Relaxed structures: F-43m BN(110) on I41/a SrWO4(112)

6 cells of BN(110) on 1 of SrWO4(112), with [001] along [11-1]; the film is strained by −0.2% and −2.4% in the plane and +0.6% along its normal. The learned potential PET-MAD placed the film on the substrate, for up to three pairs of terminations. DFT then relaxed up to 6 Å on each side of the interface, with the rest of the substrate held and the rest of the film rigid, and the same atoms of each slab alone.

The interface (66 B, 66 N, 48 O, 12 Sr and 12 W atoms), relaxed in r2SCAN+rVV10:
204
Lattice="7.0481 0 0 0 7.6455 0 0 0 48" pbc="T T F"
O 0.412 5.952 7.438
O 4.269 6.237 8.314
O 2.086 0.454 8.526
O 4.717 1.527 8.751
W 3.707 0.066 9.111
W 0.207 5.671 9.118
Sr 0.127 1.768 9.234
Sr 3.834 3.918 9.191
O 6.275 4.153 9.263
O 1.817 5.256 9.813
O 6.576 7.141 9.94
O 2.302 2.357 10.59
O 3.682 7.384 10.887
O 6.411 2.35 11.53
O 4.212 4.211 11.656
O 6.829 5.242 12.105
W 2.287 1.934 12.326
Sr 2.279 5.761 12.315
Sr 5.789 7.618 12.338
W 5.805 3.809 12.357
O 1.265 0.487 12.548
O 3.897 1.601 13.023
O 1.638 3.361 13.181
O 4.396 6.084 13.809
O 5.758 3.473 14.104
O 1.468 6.196 14.732
O 6.26 0.35 14.881
O 1.848 1.449 15.32
W 0.828 0 15.562
Sr 4.352 1.911 15.562
Sr 0.828 3.823 15.562
W 4.352 5.734 15.562
O 3.332 4.285 15.804
O 5.968 5.384 16.244
O 3.711 7.183 16.393
O 6.47 2.261 17.02
O 0.783 7.295 17.316
O 3.542 2.373 17.944
O 1.285 4.173 18.093
O 3.922 5.272 18.532
Sr 2.901 0 18.774
W 6.425 1.911 18.774
W 2.901 3.823 18.774
Sr 6.425 5.734 18.774
O 5.405 0.462 19.016
O 0.994 1.561 19.455
O 5.785 3.361 19.604
O 1.495 6.084 20.232
O 2.857 3.473 20.528
O 5.667 6.186 21.131
O 3.402 0.379 21.356
O 6.007 1.46 21.79
Sr 4.925 3.821 21.926
Sr 1.48 1.939 21.982
W 1.447 5.78 21.998
W 5.027 7.622 21.998
O 0.438 4.325 22.34
O 3.06 5.439 22.645
O 0.854 7.252 22.816
O 3.4 2.545 23.635
O 4.992 7.212 23.715
O 5.441 4.448 24.222
O 0.756 2.439 24.278
W 7.026 3.934 24.87
O 1.047 5.373 24.907
Sr 0.274 0.189 25.239
O 5.417 1.692 25.194
W 3.705 2.055 25.319
Sr 3.582 5.745 25.283
O 2.809 0.538 25.544
O 2.879 3.437 26.301
O 6.535 3.597 26.525
N 1.331 2.152 27.724
N 4.848 2.175 27.696
B 2.145 3.452 27.666
B 5.674 3.496 27.72
N 4.851 4.785 27.722
N 1.321 7.279 27.733
N 4.9 7.283 27.677
N 1.368 4.759 27.752
B 2 0.916 27.955
B 5.523 0.926 27.96
B 1.985 6.003 28
B 5.541 6.01 27.982
N 3.084 0.91 28.995
N 6.59 0.919 29.007
B 0.43 2.203 28.962
B 3.954 2.208 28.974
N 3.092 3.459 28.973
N 6.602 3.465 28.996
B 0.439 4.72 28.972
B 3.947 4.73 28.971
N 3.084 6.026 29.01
N 6.606 6.011 29.016
B 0.402 7.287 29.007
B 3.937 7.289 28.996
B 2.183 0.923 30.318
B 5.708 0.924 30.322
N 1.311 2.192 30.296
N 4.835 2.191 30.297
B 2.2 3.465 30.278
B 5.723 3.466 30.289
N 1.311 4.738 30.304
N 4.832 4.738 30.3
B 2.182 6.009 30.327
B 5.708 6.004 30.324
N 1.304 7.289 30.305
N 4.832 7.289 30.297
N 3.074 0.917 31.581
N 6.598 0.917 31.581
B 0.432 2.191 31.58
B 3.956 2.191 31.58
N 3.074 3.465 31.581
N 6.598 3.465 31.581
B 0.432 4.74 31.58
B 3.956 4.74 31.58
N 3.074 6.014 31.581
N 6.598 6.014 31.581
B 0.432 7.288 31.58
B 3.956 7.288 31.58
B 2.194 0.917 32.865
B 5.718 0.917 32.865
N 1.312 2.191 32.865
N 4.836 2.191 32.865
B 2.194 3.465 32.865
B 5.718 3.465 32.865
N 1.312 4.74 32.865
N 4.836 4.74 32.865
B 2.194 6.014 32.865
B 5.718 6.014 32.865
N 1.312 7.288 32.865
N 4.836 7.288 32.865
N 3.074 0.917 34.15
N 6.598 0.917 34.15
B 0.432 2.191 34.15
B 3.956 2.191 34.15
N 3.074 3.465 34.15
N 6.598 3.465 34.15
B 0.432 4.74 34.15
B 3.956 4.74 34.15
N 3.074 6.014 34.15
N 6.598 6.014 34.15
B 0.432 7.288 34.15
B 3.956 7.288 34.15
B 2.194 0.917 35.435
B 5.718 0.917 35.435
N 1.312 2.191 35.435
N 4.836 2.191 35.435
B 2.194 3.465 35.435
B 5.718 3.465 35.435
N 1.312 4.74 35.435
N 4.836 4.74 35.435
B 2.194 6.014 35.435
B 5.718 6.014 35.435
N 1.312 7.288 35.435
N 4.836 7.288 35.435
N 3.074 0.917 36.72
N 6.598 0.917 36.72
B 0.432 2.191 36.719
B 3.956 2.191 36.719
N 3.074 3.465 36.72
N 6.598 3.465 36.72
B 0.432 4.74 36.719
B 3.956 4.74 36.719
N 3.074 6.014 36.72
N 6.598 6.014 36.72
B 0.432 7.288 36.719
B 3.956 7.288 36.719
B 2.191 0.917 37.979
B 5.715 0.917 37.979
N 1.31 2.192 37.998
N 4.835 2.192 37.998
B 2.191 3.466 37.979
B 5.715 3.466 37.979
N 1.31 4.74 37.998
N 4.835 4.74 37.998
B 2.191 6.014 37.979
B 5.715 6.014 37.979
N 1.31 7.289 37.998
N 4.835 7.289 37.998
N 3.089 0.918 39.303
N 6.613 0.918 39.303
B 0.429 2.192 39.322
B 3.953 2.192 39.322
N 3.089 3.466 39.303
N 6.613 3.466 39.303
B 0.429 4.74 39.322
B 3.953 4.74 39.322
N 3.089 6.015 39.303
N 6.613 6.015 39.303
B 0.429 7.289 39.322
B 3.953 7.289 39.322
B 2.005 0.918 40.351
B 5.529 0.918 40.351
B 2.005 3.466 40.351
B 5.529 3.466 40.351
B 2.005 6.015 40.351
B 5.529 6.015 40.351
N 1.356 2.192 40.578
N 4.88 2.192 40.578
N 1.356 4.741 40.578
N 4.88 4.741 40.578
N 1.356 7.289 40.578
N 4.88 7.289 40.578

The strained slab of F-43m BN(110) alone (66 B and 66 N atoms), relaxed in r2SCAN+rVV10:
132
Lattice="7.0481 0 0 0 7.6455 0 0 0 25.92" pbc="T T F"
N 1.34 2.188 6.528
N 4.865 2.183 6.528
N 1.343 4.737 6.524
N 4.864 4.733 6.533
N 1.338 7.285 6.529
N 4.867 7.283 6.529
B 1.998 0.913 6.742
B 1.998 3.462 6.744
B 5.52 3.458 6.748
B 1.998 6.012 6.746
B 5.524 6.008 6.745
B 5.524 0.911 6.75
N 3.068 0.912 7.804
N 6.596 0.915 7.808
B 0.409 2.188 7.776
B 3.931 2.187 7.775
N 3.07 3.461 7.803
N 6.595 3.462 7.803
B 0.412 4.735 7.772
B 3.929 4.737 7.778
N 3.067 6.011 7.807
N 6.596 6.01 7.804
B 0.408 7.287 7.778
B 3.933 7.283 7.776
B 2.177 0.915 9.125
B 5.699 0.914 9.124
N 1.297 2.188 9.109
N 4.82 2.189 9.11
B 2.177 3.462 9.123
B 5.701 3.462 9.123
N 1.298 4.737 9.11
N 4.819 4.733 9.11
B 2.173 6.015 9.126
B 5.7 6.006 9.124
N 1.296 7.29 9.111
N 4.823 7.282 9.11
N 3.065 0.912 10.391
N 6.589 0.912 10.391
B 0.422 2.186 10.391
B 3.946 2.186 10.391
N 3.065 3.46 10.391
N 6.589 3.46 10.391
B 0.422 4.734 10.391
B 3.946 4.734 10.391
N 3.065 6.008 10.391
N 6.589 6.008 10.391
B 0.422 7.283 10.391
B 3.946 7.283 10.391
B 2.184 0.912 11.676
B 5.708 0.912 11.676
N 1.302 2.186 11.676
N 4.827 2.186 11.676
B 2.184 3.46 11.676
B 5.708 3.46 11.676
N 1.302 4.734 11.676
N 4.827 4.734 11.676
B 2.184 6.008 11.676
B 5.708 6.008 11.676
N 1.302 7.283 11.676
N 4.827 7.283 11.676
N 3.065 0.912 12.961
N 6.589 0.912 12.961
B 0.422 2.186 12.96
B 3.946 2.186 12.96
N 3.065 3.46 12.961
N 6.589 3.46 12.961
B 0.422 4.734 12.96
B 3.946 4.734 12.96
N 3.065 6.008 12.961
N 6.589 6.008 12.961
B 0.422 7.283 12.96
B 3.946 7.283 12.96
B 2.184 0.912 14.245
B 5.708 0.912 14.245
N 1.302 2.186 14.245
N 4.827 2.186 14.245
B 2.184 3.46 14.245
B 5.708 3.46 14.245
N 1.302 4.734 14.245
N 4.827 4.734 14.245
B 2.184 6.008 14.245
B 5.708 6.008 14.245
N 1.302 7.283 14.245
N 4.827 7.283 14.245
N 3.065 0.912 15.53
N 6.589 0.912 15.53
B 0.422 2.186 15.53
B 3.946 2.186 15.53
N 3.065 3.46 15.53
N 6.589 3.46 15.53
B 0.422 4.734 15.53
B 3.946 4.734 15.53
N 3.065 6.008 15.53
N 6.589 6.008 15.53
B 0.422 7.283 15.53
B 3.946 7.283 15.53
B 2.182 0.912 16.789
B 5.705 0.912 16.789
N 1.301 2.186 16.808
N 4.825 2.186 16.808
B 2.182 3.461 16.789
B 5.705 3.461 16.789
N 1.301 4.735 16.808
N 4.825 4.735 16.808
B 2.182 6.009 16.789
B 5.705 6.009 16.789
N 1.301 7.283 16.808
N 4.825 7.283 16.808
N 3.079 0.912 18.113
N 6.604 0.912 18.113
B 0.419 2.187 18.132
B 3.943 2.187 18.132
N 3.079 3.461 18.113
N 6.604 3.461 18.113
B 0.419 4.735 18.132
B 3.943 4.735 18.132
N 3.079 6.009 18.113
N 6.604 6.009 18.113
B 0.419 7.284 18.132
B 3.943 7.284 18.132
B 1.995 0.912 19.161
B 5.519 0.912 19.161
B 1.995 3.461 19.161
B 5.519 3.461 19.161
B 1.995 6.01 19.161
B 5.519 6.01 19.161
N 1.346 2.187 19.389
N 4.87 2.187 19.389
N 1.346 4.735 19.389
N 4.87 4.735 19.389
N 1.346 7.284 19.389
N 4.87 7.284 19.389
